Relaxed surfaces of Si3Zn2Ru4 (I4/mmm)

Miller indices refer to the conventional cell with roughly a = 2.9 Å, c = 81.0 Å. A slab's termination, or an adsorbate's site, needn't be the most stable one. Unless it was free, the lattice is the bulk crystal's, which may come from another functional.

A (001) slab (12 Ru, 9 Si and 6 Zn atoms), relaxed in r2SCAN with the first 21 atoms held:
27
Lattice="2.9152 0 0 0 2.9152 0 0 0 53.3409" pbc="T T F"
Ru 1.458 1.458 12.168
Si 0 0 13.469
Ru 1.458 1.458 15.01
Si 0 0 16.452
Ru 1.458 1.458 17.875
Si 0 0 19.435
Ru 1.458 1.458 20.724
Zn 0 0 22.385
Ru 1.458 1.458 24.044
Si 0 0 25.335
Ru 1.458 1.458 26.891
Si 0 0 28.323
Ru 1.458 1.458 29.754
Si 0 0 31.311
Ru 1.458 1.458 32.601
Zn 0 0 34.261
Ru 1.458 1.458 35.921
Si 0 0 37.21
Ru 1.458 1.458 38.77
Si 0 0 40.193
Ru 1.458 1.458 41.636
Zn 0 0 7.166
Zn 1.458 1.458 8.815
Zn 0 0 10.5
Si 0 0 43.18
Ru 1.458 1.458 44.485
Zn 0 0 46.059
